Relaxed structures from a DFT study of Mo on Hf's site in HfO2 (P21/c)

They can include metastable forms, forms that only their symmetry keeps from distorting, and reference structures, such as a clean host or a free molecule. Many lattices were held, and may come from another functional. Learned potentials proposed many of the starting structures, and made any amorphous part.

A supercell with the defect (47 Hf, 1 Mo and 96 O atoms, charge -3, net moment 3 μB), relaxed in HSE06:
144
Lattice="-4.2489 10.3633 -5.2169 4.2489 10.3633 5.2169 11.0918 -5.1816 -5.2374" pbc="T T T"
Mo 7.845 5.517 -8.699
O 6.114 6.542 -7.883
O 6.672 9.025 -7.755
O 6.663 3.846 -7.725
O 8.454 0.824 -7.034
O 3.347 6.038 -7.017
O 8.473 11.206 -7.005
Hf 5.118 4.977 -6.755
Hf 9.822 5.143 -6.767
Hf 5.104 10.123 -6.775
Hf 7.322 2.383 -6.326
Hf 7.328 7.478 -6.274
Hf 2.191 7.556 -6.297
O 9.126 3.313 -6.117
O 9 -1.699 -6.028
O 3.904 3.465 -6.034
O 9.065 8.547 -6.05
O -1.191 8.628 -6.04
O 3.902 8.644 -6.035
O 8.122 5.666 -5.755
O 10.751 -3.82 -5.481
O 10.864 1.231 -5.346
O 5.744 1.255 -5.343
O 0.625 6.432 -5.332
O 5.66 6.461 -5.315
O 10.828 6.453 -5.319
O 0.617 11.609 -5.337
O 5.738 11.624 -5.348
O 10.842 11.601 -5.348
O 6.212 9.137 -5.157
O 6.195 3.9 -5.124
O 1.105 9.108 -5.118
O -2.177 12.128 -4.491
O 8.049 1.725 -4.427
O 2.921 6.925 -4.408
O 2.913 12.083 -4.413
O 8.034 12.144 -4.412
Hf 9.818 -2.41 -4.158
Hf 9.804 2.788 -4.167
Hf 9.802 13.229 -4.168
Hf 4.664 2.825 -4.141
O 7.845 7.296 -4.057
Hf -0.464 8.028 -4.104
Hf 4.677 7.986 -4.147
Hf 9.732 8 -4.099
Hf -0.497 13.158 -4.147
Hf 4.632 13.157 -4.144
Hf 7.01 5.446 -3.83
Hf 6.891 0.214 -3.703
Hf 11.995 0.203 -3.711
Hf 1.751 5.417 -3.684
Hf 11.975 5.379 -3.713
Hf 1.714 10.556 -3.653
Hf 6.894 10.596 -3.727
Hf 11.979 10.588 -3.715
Hf 6.877 15.763 -3.687
O -1.559 9.561 -3.451
O 8.699 9.675 -3.488
O 8.6 -0.881 -3.433
O 3.466 4.321 -3.43
O 8.643 4.295 -3.43
O 3.479 9.506 -3.424
O 3.474 14.684 -3.428
O 8.59 14.687 -3.412
O 5.31 1.325 -2.735
O 10.435 1.33 -2.743
O 0.169 6.515 -2.718
O 5.311 6.52 -2.732
O 10.399 6.507 -2.726
O 0.172 11.721 -2.697
O 5.317 11.704 -2.746
O 10.438 11.73 -2.733
O 5.297 16.885 -2.733
O 5.784 -1.341 -2.507
O 0.655 3.845 -2.511
O 5.783 3.833 -2.518
O 10.903 3.842 -2.477
O 0.718 9.018 -2.508
O 5.8 9.042 -2.532
O 10.893 9.017 -2.501
O 0.677 14.22 -2.486
O 5.77 14.215 -2.496
O 2.511 0.86 -1.849
O 7.619 0.863 -1.821
O 7.601 5.967 -1.792
O 2.493 6.069 -1.815
O 12.712 6.05 -1.833
O 2.509 11.246 -1.807
O 7.6 11.22 -1.804
O 2.493 16.413 -1.814
Hf 4.234 4.976 -1.557
Hf 4.224 10.144 -1.555
Hf 4.216 -0.223 -1.537
Hf 9.334 4.946 -1.524
Hf -0.898 4.957 -1.523
Hf 9.344 10.178 -1.546
Hf -0.891 15.309 -1.508
Hf 4.202 15.333 -1.529
Hf 1.322 2.35 -1.097
Hf 6.429 2.368 -1.092
Hf 11.56 2.378 -1.085
Hf 6.464 7.527 -1.15
Hf 11.565 7.549 -1.088
Hf 1.288 7.604 -1.087
Hf 1.292 12.718 -1.076
Hf 6.447 12.75 -1.094
Hf 1.306 17.955 -1.075
O 8.19 8.617 -0.876
O 8.164 3.426 -0.817
O 3.052 3.475 -0.833
O 13.224 3.501 -0.82
O 3.05 8.648 -0.811
O 3.034 13.82 -0.813
O 4.885 6.44 -0.127
O 9.99 6.433 -0.12
O 4.879 11.621 -0.146
O 0.191 19.415 0
O 0.251 3.937 0.101
O 5.353 3.926 0.105
O 10.447 3.93 0.122
O 5.37 9.106 0.066
O 10.463 9.11 0.105
O 0.244 14.293 0.124
O 5.344 14.289 0.108
O 0.291 9.054 0.203
O 2.081 6.899 0.812
O 7.184 6.907 0.774
O 12.292 6.904 0.799
O 2.068 12.07 0.795
O 7.185 12.092 0.784
O 2.053 17.289 0.819
Hf 3.789 7.992 1.061
Hf 8.904 7.984 1.056
Hf 3.781 13.169 1.066
Hf 5.997 5.402 1.52
Hf 6.013 10.574 1.486
O 2.629 4.329 1.81
O 2.628 9.498 1.804
O 7.742 9.494 1.765
O 2.605 14.671 1.794
O 4.461 11.686 2.44
O 4.433 6.522 2.496
O 4.95 9.032 2.668
Hf 3.375 10.159 3.694
